Relaxed structures from a DFT study of an O vacancy near the interface of Hf0.5Zr0.5O2/SiO2 on Si(001)

They can include metastable forms and reference structures, such as a clean host or a free molecule. Learned potentials proposed many of the starting structures, and made any amorphous part.

A periodic cell (H4Hf17O129Si122Zr16, charge +2), relaxed in HSE06:
288
Lattice="10.8885 0 0 0 10.8885 0 1.0861 -0.355 38.0228" pbc="T T T"
O 2.978 2.636 0.224
Si 4.132 3.78 0.337
Si 2.131 6.977 0.334
Si 9.613 9.114 0.268
Si 1.749 1.609 0.517
Si 4.227 9.334 0.465
Si 7.568 1.662 0.707
Si 7.203 6.802 0.665
Si 9.261 3.387 0.81
Si 0.367 8.023 1.57
Si 5.746 2.691 1.742
Si 3.096 5.376 1.726
Si 8.534 10.699 1.748
Si 2.951 10.837 1.708
Si 5.729 8.162 1.836
Si 8.386 5.241 1.917
Si 0.23 2.602 1.964
Si 9.87 6.706 3.043
Si 1.625 9.42 3.047
Si 4.359 1.292 3.062
Si 1.655 4.066 3.119
Si 9.874 1.105 3.227
Si 4.426 6.689 3.152
Si 7.13 9.468 3.171
Si 6.99 3.977 3.261
Si 3.008 2.652 4.436
Si 3.004 8.077 4.42
Si 8.499 8.05 4.448
Si 8.442 2.557 4.469
Si 0.295 5.385 4.478
Si 5.707 10.83 4.46
Si 5.711 5.368 4.593
Si 0.344 10.697 4.555
Si 1.677 1.273 5.823
Si 7.069 1.262 5.842
Si 9.809 3.975 5.794
Si 1.648 6.743 5.816
Si 4.357 9.439 5.806
Si 4.322 3.985 5.86
Si 7.129 6.73 5.857
Si 9.82 9.385 5.864
Si 0.286 2.627 7.162
Si 5.715 2.635 7.177
Si 8.467 5.332 7.189
Si 2.978 5.375 7.175
Si 0.29 8.047 7.208
Si 5.735 8.095 7.177
Si 3.022 10.81 7.19
Si 8.442 10.782 7.161
Si 4.383 1.285 8.548
Si 9.788 1.269 8.509
Si 1.626 4.018 8.52
Si 7.069 3.987 8.53
Si 4.36 6.718 8.522
Si 1.641 9.435 8.528
Si 7.096 9.453 8.537
Si 9.813 6.699 8.561
Si 5.759 -0.064 9.889
Si 8.412 2.613 9.876
Si 3.022 2.692 9.855
Si 11.163 5.344 9.909
Si 5.714 5.354 9.88
Si 3.018 8.092 9.88
Si 8.437 8.08 9.893
Si 11.125 10.773 9.851
Si 1.626 1.29 11.087
Si 9.741 3.996 11.21
Si 1.644 6.734 11.23
Si 7.047 6.734 11.23
Si 4.413 9.455 11.211
Si 7.086 1.271 11.304
Si 4.378 4.017 11.285
Si 9.768 9.446 11.28
Si 3.03 0.003 12.416
Si 11.115 2.564 12.432
Si 3.026 5.433 12.607
Si 8.397 5.385 12.574
Si 5.736 8.103 12.629
Si 11.169 8.086 12.589
Si 5.735 2.645 12.666
Si 8.387 10.76 12.701
Si 1.579 3.961 13.693
Si 1.722 9.526 13.752
Si 4.338 1.233 13.942
Si 9.834 1.244 13.926
Si 9.779 6.738 13.935
Si 7.062 4.058 14.016
Si 4.302 6.854 14.039
Si 7.048 9.401 14.148
Si 2.665 2.438 15.047
Si 10.991 5.101 15.056
Si 0.607 0.109 15.156
Si 8.776 2.908 15.159
Si 3.334 8.704 15.225
Si 5.151 10.32 15.242
Si 5.896 5.705 15.293
Si 8.274 7.776 15.447
O 1.616 1.313 15.594
O 9.902 4.001 15.668
O 7.106 6.688 15.777
H 0.902 5.72 16.135
O 3.063 3.272 16.387
O 8.185 2.154 16.485
H 5.437 -0.149 16.644
O 11.251 10.181 16.561
O 5.111 5.357 16.684
O 2.554 8.599 16.702
O 8.942 8.074 16.929
Si 1.331 9.296 17.526
Si 2.576 3.331 17.92
O 6.467 3.524 17.88
O 10.04 5.872 17.91
Si 7.848 2.691 17.96
O 1.055 3.927 18.055
Si 5.284 4.6 18.081
Si 9.823 7.46 18.146
O 11.269 8.176 18.207
O 2.64 1.853 18.544
O 9.193 3.455 18.494
O 3.807 4.157 18.609
Si 10.488 4.462 18.573
O 1.976 10.198 18.713
O 7.443 1.476 18.916
O 5.88 5.537 19.27
Si 2.027 0.723 19.493
O 9.059 7.665 19.596
O 11.399 1.215 19.848
O 6.599 10.08 19.925
Si 7.484 0.536 20.2
O 10.678 4.744 20.154
O 9.065 0.21 20.427
Si 6.25 5.215 20.795
O 2.866 0.613 20.868
Si 10.327 1.005 21.004
O 7.722 4.69 21.186
Si 9.211 7.97 21.175
Hf 5.928 8.811 21.238
O 5.221 4.148 21.477
O 6.164 6.681 21.497
O 7.026 1.237 21.576
O 10.343 8.973 21.555
Zr 9.662 4.442 21.732
O 9.943 2.393 21.827
O 3.234 5.767 21.766
O 7.803 8.489 21.91
O 4.08 8.277 21.962
O 9.389 6.605 22.11
O 2.764 3.201 22.228
O 1.495 7.67 22.234
O 10.983 0.307 22.321
Si 3.859 4.37 22.28
Si 2.975 7.197 22.438
O 5.417 10.264 22.526
Hf 3.049 1.081 22.763
O 11.209 4.763 23.065
Zr 11.54 9.291 23.095
Zr 7.502 6.59 23.21
O 2.546 10.007 23.285
Hf 6.508 0.919 23.453
O 4.817 1.98 23.478
O 1.493 1.838 23.738
Hf 10.343 1.561 23.911
O 8.789 4.88 23.887
O 6.39 5.055 23.947
O 8.33 2.016 23.982
O 3.825 4.559 23.954
O 3.308 7.199 24.103
O 5.835 7.613 24.078
Zr 4.422 9.215 24.087
Hf 1.755 3.851 24.158
Zr 10.409 6.127 24.481
O 8.627 7.458 24.656
O 11.379 7.959 24.677
O 10.485 10.652 24.749
O 6.145 10.251 24.846
Zr 7.475 3.662 25.037
O 3.638 0.478 25.064
Hf 4.975 6.007 25.091
O 10.887 3.09 25.245
O 1.34 5.579 25.296
O 6.461 1.802 25.471
Zr 4.434 2.353 25.633
O 2.571 3.091 25.921
O 3.571 8.877 25.947
Hf 2.035 7.414 26
O 5.536 4.145 26.092
O 9.815 6.093 26.407
O 6.553 6.522 26.515
Hf 8.351 7.585 26.648
O 8.393 9.742 26.569
Zr 6.682 -0.074 26.712
O 3.717 6.255 26.689
Hf 10.377 10.369 26.787
O 1.315 0.786 26.864
O 7.938 3.89 26.937
O 1.262 9.199 26.893
Zr 2.975 10.584 26.87
O 9.781 1.451 27.08
Hf 0.777 2.685 27.113
O 4.558 1.174 27.353
O 5.884 9.293 27.685
O 10.02 8.153 27.77
O 1.483 6.73 27.942
Zr 6.564 5.074 27.983
O 7.098 1.296 28.17
O 10.312 4 28.226
O 2.114 3.675 28.328
Hf 8.767 2.563 28.404
Zr 3.116 5.311 28.424
O 8.235 6.278 28.445
Hf 10.221 6.038 28.459
O 4.811 4.13 28.654
O 2.694 9.891 28.866
O 10.514 10.39 28.879
Zr 11.691 8.69 28.985
Zr 5.452 2.031 29.262
O 7.196 3.557 29.397
O 11.572 1.964 29.468
Hf 5.821 8.892 29.597
O 5.745 6.686 29.778
O 5.28 0.01 29.923
O 3.52 1.745 29.869
O 10.906 7.173 30.083
O 9.027 1.881 30.271
O 2.478 5.207 30.282
O 7.597 9.102 30.332
Hf 2.086 3.064 30.366
Hf 3.348 -0.248 30.562
Zr 10.69 0.558 30.604
O 4.223 8.801 30.825
O 0.906 9.551 30.895
O 5.74 2.55 31.315
O 9.413 4.512 31.317
Zr 7.788 3.325 31.416
Si 5.873 6.315 31.398
O 1.819 1.072 31.698
O 6.77 5.071 31.739
Si 7.708 8.751 31.918
O 3.487 3.637 32.007
O 0.985 3.792 31.974
O 4.42 6.269 32.14
O 6.364 7.758 32.16
O 9.075 8.033 32.237
Hf 11.059 8.055 32.155
O 9.761 0.146 32.309
O 2.235 7.501 32.35
Si 10.53 4.583 32.439
Zr 2.426 5.431 32.413
Si 4.73 2.801 32.58
O 11.183 6.043 32.681
O 3.108 10.056 32.72
O 7.867 1.919 32.794
O 7.374 10.089 32.768
Hf 3.979 8.195 32.856
O 4.1 1.355 32.968
Si 8.402 0.434 33.129
Si 2.632 0.672 33.087
O 10.014 3.94 33.814
O 5.373 3.457 33.925
O 11.19 9.016 33.923
O 2.607 5.371 34.365
O 1.88 0.892 34.458
O 8.563 0.4 34.738
O 3.785 7.656 34.757
Si 10.291 3.641 35.379
Si 2.73 6.592 35.415
O 9.598 7.52 35.352
Si 11.017 8.387 35.366
O 3.64 2.473 35.524
Si 5.223 2.891 35.467
O 6.42 1.781 35.565
O 11.771 2.971 35.568
Si 2.125 1.918 35.704
O 1.308 7.333 35.65
Si 8.01 1.477 35.801
O 8.994 2.78 35.814
O 10.235 5.09 36.14
Si 9.383 6.403 36.46
O 10.937 9.279 36.75
O 5.498 3.837 36.772
O 3.018 5.956 36.881
O 2.081 1.069 37.079
O 7.938 6.024 37.099
O 8.181 0.798 37.245
H 5.977 9.557 37.292
H 10.908 3.373 37.53
O 9.719 7.298 37.949
O 4.242 7.841 38.01

A periodic cell (H4Hf17O129Si122Zr16, charge +1, net moment 1 μB), relaxed in HSE06:
288
Lattice="10.8885 0 0 0 10.8885 0 1.0861 -0.355 38.0228" pbc="T T T"
O 2.906 2.746 0.157
O 8.402 8.187 0.205
Si 4.072 3.882 0.296
Si 9.558 9.326 0.307
Si 2.075 7.085 0.356
Si 4.162 9.43 0.432
Si 1.653 1.751 0.467
Si 7.288 7.039 0.497
Si 7.552 1.842 0.631
Si 9.237 3.595 0.66
Si 2.89 0.078 1.648
Si 0.315 8.168 1.559
Si 8.541 0.054 1.743
Si 5.714 2.828 1.687
Si 3.076 5.495 1.719
Si 5.694 8.229 1.743
Si 8.367 5.432 1.806
Si 0.161 2.788 1.895
Si 4.325 1.412 3.003
Si 9.847 6.824 3.012
Si 1.592 9.552 3.02
Si 1.618 4.194 3.089
Si 4.402 6.831 3.126
Si 7.09 9.6 3.061
Si 9.838 1.321 3.225
Si 6.981 4.152 3.171
Si 5.684 0.053 4.397
Si 8.398 2.741 4.449
Si 2.978 2.769 4.394
Si 2.974 8.211 4.396
Si 8.458 8.192 4.379
Si 0.309 -0.036 4.512
Si 0.267 5.517 4.456
Si 5.693 5.5 4.547
Si 1.656 1.395 5.799
Si 7.033 1.391 5.79
Si 4.303 4.107 5.814
Si 9.783 4.117 5.785
Si 1.624 6.87 5.792
Si 7.109 6.864 5.814
Si 9.785 9.518 5.81
Si 4.339 9.567 5.773
Si 8.41 0.02 7.119
Si 0.259 2.747 7.139
Si 5.684 2.75 7.146
Si 2.958 5.493 7.143
Si 5.711 8.214 7.146
Si 3 0.038 7.166
Si 8.439 5.471 7.17
Si 0.255 8.178 7.172
Si 4.361 1.397 8.53
Si 9.763 1.379 8.482
Si 1.608 4.133 8.495
Si 7.045 4.101 8.503
Si 4.341 6.829 8.497
Si 9.792 6.825 8.543
Si 1.617 9.547 8.505
Si 7.075 9.569 8.508
Si 11.099 -0.007 9.832
Si 2.996 2.8 9.838
Si 5.736 0.039 9.873
Si 8.389 2.721 9.855
Si 5.69 5.46 9.863
Si 11.142 5.456 9.887
Si 2.994 8.195 9.861
Si 8.412 8.195 9.878
Si 1.604 1.393 11.073
Si 9.727 4.097 11.196
Si 1.626 6.832 11.22
Si 7.03 6.832 11.218
Si 4.396 9.547 11.202
Si 7.068 1.371 11.29
Si 4.357 4.118 11.273
Si 9.748 9.55 11.269
Si 3.006 0.095 12.4
Si 11.098 2.663 12.431
Si 3.003 5.524 12.606
Si 8.379 5.476 12.565
Si 5.719 8.187 12.633
Si 11.146 8.181 12.578
Si 8.367 -0.032 12.697
Si 5.712 2.738 12.654
Si 1.566 4.047 13.709
Si 1.708 9.612 13.741
Si 4.317 1.317 13.929
Si 9.822 1.331 13.927
Si 9.765 6.822 13.931
Si 7.052 4.135 14.011
Si 4.294 6.921 14.05
Si 7.038 9.486 14.153
Si 2.654 2.513 15.057
Si 10.965 5.183 15.064
Si 0.595 0.185 15.156
Si 8.757 2.981 15.172
Si 3.318 8.776 15.211
Si 5.13 10.402 15.232
Si 5.891 5.764 15.312
Si 8.266 7.848 15.458
O 1.599 1.39 15.604
O 9.872 4.087 15.679
O 7.087 6.771 15.778
H 0.858 5.804 16.157
O 3.073 3.316 16.411
O 8.174 2.216 16.498
H 5.403 -0.059 16.635
O 11.24 10.249 16.562
O 5.17 5.373 16.727
O 2.528 8.648 16.683
O 8.935 8.1 16.954
Si 1.319 9.352 17.519
Si 2.593 3.373 17.946
Si 7.872 2.701 18.001
O 6.47 3.505 17.973
O 10.054 5.915 17.994
O 1.073 3.971 18.076
Si 5.315 4.62 18.13
Si 9.817 7.507 18.181
O 11.254 8.244 18.219
O 9.221 3.477 18.505
O 2.66 1.9 18.585
O 3.824 4.2 18.636
Si 10.506 4.488 18.619
O 1.996 10.241 18.698
O 7.523 1.455 18.949
O 5.917 5.545 19.328
Si 2.065 0.743 19.514
O 9.046 7.726 19.631
O 11.442 1.219 19.901
O 6.657 10.053 19.975
Si 7.54 0.515 20.24
O 10.717 4.716 20.206
O 9.12 0.186 20.485
Si 6.348 5.169 20.833
O 2.92 0.589 20.878
Si 10.386 0.975 21.065
O 7.801 4.554 21.147
Si 9.213 7.956 21.223
Hf 5.995 8.774 21.29
O 5.291 4.121 21.515
O 7.068 1.198 21.621
O 6.316 6.634 21.552
O 10.383 8.905 21.627
Zr 9.717 4.424 21.8
O 3.284 5.72 21.78
O 10.02 2.359 21.907
O 4.166 8.206 22.017
O 7.849 8.521 22.018
O 9.343 6.557 22.097
O 1.573 7.645 22.242
O 2.836 3.144 22.254
Si 3.917 4.328 22.297
O 11.044 0.244 22.362
Si 3.038 7.142 22.475
O 5.429 10.231 22.57
Hf 3.114 1.014 22.783
O 11.284 4.755 23.154
Zr 0.697 9.201 23.157
Zr 7.576 6.581 23.329
O 2.59 9.951 23.318
Hf 6.564 0.848 23.501
O 4.872 1.915 23.545
O 1.565 1.779 23.773
Hf 10.409 1.499 23.952
O 8.389 1.948 24.025
O 3.876 4.527 23.966
O 8.854 4.821 23.952
O 6.467 5.004 23.973
O 3.362 7.136 24.142
Zr 4.461 9.166 24.145
Hf 1.833 3.789 24.196
O 5.893 7.563 24.153
Zr 10.458 5.983 24.701
O 11.452 7.814 24.724
O 8.729 7.364 24.802
O 10.535 10.581 24.786
O 6.242 10.157 24.877
O 3.726 0.352 25.108
Zr 7.521 3.58 25.075
Hf 5.031 5.928 25.114
O 10.948 3.046 25.274
O 6.532 1.696 25.531
O 1.423 5.463 25.453
Zr 4.499 2.231 25.7
O 2.649 2.992 25.951
O 3.603 8.797 26.008
O 5.592 4.038 26.084
Hf 2.11 7.324 26.084
O 9.843 5.949 26.61
O 6.634 6.383 26.552
O 3.834 6.161 26.732
O 8.501 9.614 26.683
Zr 6.766 -0.21 26.758
Hf 8.419 7.447 26.804
Hf 10.451 10.361 26.836
O 1.372 0.729 26.879
O 1.239 9.102 26.937
Zr 3.004 10.494 26.932
O 7.973 3.762 26.986
O 9.841 1.403 27.09
Hf 0.835 2.646 27.15
O 4.62 1.034 27.403
O 5.941 9.147 27.694
Zr 6.559 4.912 27.998
O 1.725 6.758 28.07
O 10.017 7.891 28.054
O 7.179 1.151 28.228
O 10.354 3.869 28.263
O 2.15 3.659 28.36
Hf 8.825 2.462 28.463
Zr 3.202 5.287 28.506
O 4.851 3.924 28.643
O 8.144 6.136 28.599
Hf 10.075 5.847 28.816
O 2.711 9.814 28.902
O 10.542 10.294 28.92
Zr 11.713 8.527 29.049
Zr 5.522 1.908 29.301
O 7.241 3.422 29.448
O 11.659 1.832 29.468
Hf 5.809 8.728 29.601
O 5.627 6.481 29.779
O 3.596 1.618 29.906
O 5.337 -0.152 29.959
O 11.045 6.995 30.22
Hf 2.168 2.96 30.344
O 7.623 8.855 30.257
O 9.135 1.859 30.358
O 2.624 5.102 30.355
Hf 3.405 10.517 30.597
Zr 10.762 0.447 30.657
O 4.207 8.646 30.831
O 9.504 4.653 30.861
O 0.904 9.432 30.953
O 5.774 2.521 31.327
Si 5.852 6.151 31.406
Zr 7.866 3.236 31.48
O 1.869 0.945 31.721
O 6.85 4.976 31.744
O 0.957 3.725 31.835
Si 7.729 8.56 31.855
O 3.442 3.467 32.081
Si 10.49 4.563 32.127
O 6.363 7.605 32.105
O 4.442 6.097 32.224
O 9.098 7.876 32.221
O 9.731 0.031 32.323
Hf 11.096 7.969 32.26
O 2.245 7.354 32.402
Zr 2.413 5.287 32.485
Si 4.751 2.688 32.595
O 7.342 9.91 32.649
O 7.751 1.719 32.729
O 11.147 5.904 32.721
O 3.151 9.924 32.742
Hf 3.995 8.049 32.889
O 4.173 1.212 32.969
Si 8.323 0.259 33.09
Si 2.691 0.546 33.109
O 9.698 3.688 33.263
O 5.375 3.396 33.913
O 11.192 8.921 33.99
O 2.591 5.295 34.425
O 1.918 0.771 34.461
O 8.32 0.188 34.709
O 3.752 7.58 34.783
Si 10.052 3.489 34.909
O 11.554 2.872 35.178
O 3.498 2.557 35.429
O 8.803 2.638 35.433
O 9.531 7.55 35.425
Si 5.115 2.869 35.457
O 9.942 4.971 35.522
Si 2.683 6.537 35.468
Si 10.965 8.318 35.466
O 6.229 1.669 35.582
Si 1.988 1.954 35.587
Si 8.778 6.136 35.608
Si 7.834 1.358 35.713
O 1.253 7.242 35.684
O 5.445 3.862 36.705
O 10.986 9.332 36.75
O 3.002 5.954 36.943
O 1.917 1.273 37.044
O 7.991 6.076 37.035
O 8.152 0.879 37.202
H 5.892 9.659 37.248
H 10.819 3.613 37.345
O 4.159 7.952 37.962

A periodic cell (H4Hf17O129Si122Zr16), relaxed in HSE06:
288
Lattice="10.8885 0 0 0 10.8885 0 1.0861 -0.355 38.0228" pbc="T T T"
O 8.309 8.174 0.135
O 2.843 2.747 0.18
Si 9.49 9.289 0.218
Si 4.003 3.887 0.326
Si 1.571 1.765 0.447
Si 7.17 7.035 0.362
Si 1.976 7.058 0.373
Si 4.061 9.415 0.412
Si 7.485 1.84 0.612
Si 9.159 3.602 0.629
Si 0.22 8.16 1.543
Si 2.799 0.077 1.624
Si 8.488 0.035 1.685
Si 5.647 2.816 1.687
Si 8.254 5.444 1.726
Si 2.998 5.49 1.741
Si 5.623 8.221 1.694
Si 0.081 2.799 1.876
Si 4.245 1.4 2.986
Si 9.739 6.815 2.973
Si 1.505 9.551 2.998
Si 7.024 9.593 3.013
Si 1.537 4.188 3.09
Si 6.911 4.162 3.143
Si 4.337 6.841 3.111
Si 9.762 1.313 3.189
Si 5.618 0.044 4.366
Si 8.329 2.743 4.418
Si 2.906 2.762 4.384
Si 0.175 5.521 4.431
Si 2.901 8.217 4.375
Si 8.379 8.191 4.355
Si 0.235 -0.031 4.492
Si 5.626 5.504 4.53
Si 1.586 1.392 5.789
Si 6.963 1.392 5.762
Si 4.235 4.108 5.796
Si 9.712 4.113 5.769
Si 1.546 6.872 5.766
Si 7.041 6.866 5.802
Si 9.712 9.518 5.788
Si 4.273 9.567 5.755
Si 8.342 0.025 7.1
Si 5.62 2.752 7.129
Si 11.082 2.751 7.127
Si 2.887 5.496 7.123
Si 5.644 8.216 7.134
Si 2.938 0.04 7.154
Si 8.374 5.472 7.157
Si 11.077 8.183 7.154
Si 4.3 1.401 8.519
Si 9.698 1.381 8.469
Si 1.545 4.136 8.485
Si 6.983 4.102 8.492
Si 4.275 6.83 8.483
Si 9.731 6.827 8.53
Si 1.556 9.549 8.492
Si 7.012 9.573 8.497
Si 11.041 -0.001 9.82
Si 8.332 2.727 9.848
Si 2.939 2.806 9.83
Si 5.678 0.045 9.866
Si 5.63 5.465 9.851
Si 11.084 5.462 9.881
Si 2.936 8.2 9.852
Si 8.353 8.198 9.869
Si 1.546 1.398 11.066
Si 9.672 4.101 11.194
Si 1.573 6.838 11.215
Si 6.974 6.833 11.213
Si 4.342 9.551 11.197
Si 7.013 1.377 11.285
Si 4.302 4.125 11.267
Si 9.693 9.555 11.259
Si 2.952 0.103 12.395
Si 11.049 2.67 12.432
Si 2.954 5.534 12.603
Si 8.323 5.478 12.569
Si 5.671 8.194 12.631
Si 11.095 8.191 12.572
Si 8.318 -0.024 12.692
Si 5.662 2.748 12.652
Si 1.523 4.055 13.708
Si 1.658 9.621 13.741
Si 4.266 1.326 13.922
Si 9.774 1.336 13.928
Si 9.719 6.83 13.925
Si 7.001 4.136 14.026
Si 4.249 6.929 14.053
Si 6.997 9.491 14.152
Si 2.616 2.531 15.067
Si 10.921 5.193 15.06
Si 0.552 0.196 15.163
Si 8.712 2.978 15.189
Si 3.274 8.789 15.211
Si 5.087 10.413 15.223
Si 5.847 5.776 15.325
Si 8.238 7.857 15.47
O 1.554 1.408 15.592
O 9.825 4.099 15.659
O 7.052 6.783 15.762
H 0.813 5.816 16.15
O 3.045 3.326 16.416
O 8.168 2.21 16.525
H 5.359 -0.044 16.624
O 11.21 10.27 16.57
O 5.134 5.411 16.743
O 2.494 8.676 16.682
O 8.912 8.097 16.959
Si 1.295 9.384 17.539
O 6.477 3.552 17.928
Si 7.867 2.73 18.027
Si 2.587 3.389 17.966
O 10.052 5.935 18.01
O 1.071 3.998 18.087
Si 5.318 4.652 18.148
Si 9.798 7.523 18.204
O 11.231 8.27 18.221
O 9.228 3.499 18.497
O 2.659 1.913 18.594
O 3.827 4.212 18.638
Si 10.507 4.512 18.655
O 1.982 10.273 18.703
O 7.485 1.52 19.001
O 5.936 5.568 19.333
Si 2.076 0.764 19.551
O 9.034 7.756 19.645
O 0.573 1.248 19.939
O 6.665 10.098 20.004
O 10.723 4.739 20.232
Si 7.542 0.561 20.288
O 9.131 0.246 20.477
Si 6.387 5.203 20.847
O 2.949 0.598 20.894
Si 10.392 1.015 21.099
O 7.835 4.561 21.12
Si 9.225 7.993 21.243
Hf 6.024 8.81 21.331
O 5.305 4.165 21.498
O 6.38 6.675 21.544
O 10.409 8.937 21.611
O 7.094 1.222 21.682
O 3.286 5.756 21.731
O 10.04 2.402 21.929
Zr 9.734 4.463 21.852
O 4.183 8.238 21.961
O 9.347 6.592 22.107
O 7.883 8.578 22.053
O 2.872 3.152 22.226
O 1.591 7.693 22.199
Si 3.916 4.365 22.264
O 11.025 0.266 22.393
Si 3.052 7.182 22.433
O 5.457 10.263 22.621
Hf 3.159 1.046 22.813
O 11.296 4.776 23.199
Zr 0.718 9.219 23.166
O 2.606 9.971 23.315
Zr 7.605 6.638 23.382
Hf 6.601 0.867 23.578
O 4.908 1.941 23.608
O 1.602 1.815 23.772
O 3.864 4.585 23.921
O 6.491 5.02 23.902
Hf 10.449 1.536 23.996
O 8.872 4.874 23.985
O 8.428 1.982 24.066
O 3.371 7.184 24.099
O 5.905 7.607 24.12
Hf 1.861 3.821 24.235
Zr 4.473 9.193 24.163
O 11.492 7.814 24.713
Zr 10.441 6.018 24.791
O 10.649 10.638 24.831
O 8.735 7.442 24.859
O 6.267 10.169 24.948
O 3.745 0.334 25.103
Zr 7.532 3.62 25.112
Hf 5.063 5.924 25.064
O 11.007 3.05 25.329
O 1.4 5.466 25.503
O 6.584 1.697 25.581
Zr 4.551 2.216 25.775
O 2.708 3.007 25.971
O 5.604 4.026 26.007
O 3.718 8.76 26.045
Hf 2.179 7.298 26.06
O 6.715 6.275 26.417
O 3.784 6.022 26.593
O 8.636 9.746 26.637
O 9.795 5.972 26.666
Zr 6.841 -0.244 26.826
Hf 8.32 7.576 26.871
O 1.294 9.103 26.914
Hf 10.55 10.435 26.889
Zr 3.055 10.466 26.936
O 1.477 0.772 26.968
O 7.985 3.74 27.019
O 9.938 1.455 27.19
Hf 0.912 2.699 27.223
O 4.703 0.913 27.405
O 6.493 8.834 27.649
Zr 6.508 4.934 27.994
O 1.901 6.815 28.083
O 10.012 7.894 28.103
O 7.245 1.153 28.268
O 10.392 3.901 28.303
O 2.223 3.711 28.448
Hf 8.861 2.499 28.528
O 4.901 3.678 28.54
Zr 3.39 5.419 28.582
O 8.059 6.173 28.627
Hf 9.997 5.865 28.81
O 2.96 9.584 28.823
O 5.206 6.422 28.96
Zr 0.934 8.498 28.999
O 10.737 10.279 28.957
Zr 5.561 1.842 29.314
O 7.277 3.47 29.536
Hf 5.75 8.408 29.508
O 11.729 1.8 29.552
O 5.37 10.51 29.767
O 3.677 1.468 29.988
O 11.163 6.919 30.2
Hf 2.286 2.897 30.319
O 9.196 1.782 30.388
O 7.417 8.336 30.412
O 2.898 5.095 30.482
Hf 3.463 10.307 30.603
Zr 10.773 0.432 30.765
O 9.463 4.693 30.813
O 1.458 9.313 30.884
O 4.433 8.526 31.06
O 9.837 9.07 31.294
O 5.744 2.668 31.373
Zr 7.82 3.319 31.568
O 0.939 3.734 31.692
Si 8.31 8.704 31.691
O 1.955 0.862 31.758
Si 10.477 4.551 32.038
Hf 11.384 7.947 32.095
O 3.379 3.407 32.214
O 2.505 7.179 32.395
O 7.681 9.998 32.421
O 7.267 4.957 32.534
Zr 2.314 5.171 32.489
O 9.976 0.485 32.62
O 8.396 7.371 32.617
Si 4.756 2.71 32.669
O 11.152 5.888 32.671
O 7.691 1.767 32.76
O 3.279 9.912 32.894
Si 8.442 0.387 33.107
Si 2.775 0.543 33.142
O 4.261 1.222 33.083
Hf 4.129 8.083 33.13
O 9.748 3.648 33.19
O 5.852 7.094 33.285
Si 7.305 6.355 33.361
O 11.199 8.748 33.901
O 5.327 3.475 33.983
O 2.663 5.278 34.421
O 1.928 0.824 34.454
O 8.183 0.167 34.702
Si 9.979 3.505 34.845
O 3.505 7.674 34.959
O 11.503 2.946 35.18
O 8.77 2.601 35.382
O 9.686 4.993 35.386
Si 8.556 6.2 35.426
O 9.377 7.592 35.362
Si 10.872 8.205 35.387
O 3.437 2.622 35.488
Si 5.051 2.917 35.499
Si 2.543 6.487 35.5
O 6.158 1.712 35.628
Si 1.93 2.001 35.572
Si 7.757 1.362 35.693
O 1.023 7.005 35.665
O 10.965 9.244 36.664
O 5.388 3.902 36.756
O 7.814 6.14 36.892
O 1.831 1.311 37.032
O 2.858 5.909 36.984
O 8.087 0.889 37.186
H 5.772 9.638 37.216
H 10.726 3.622 37.308
O 4.067 7.917 37.98
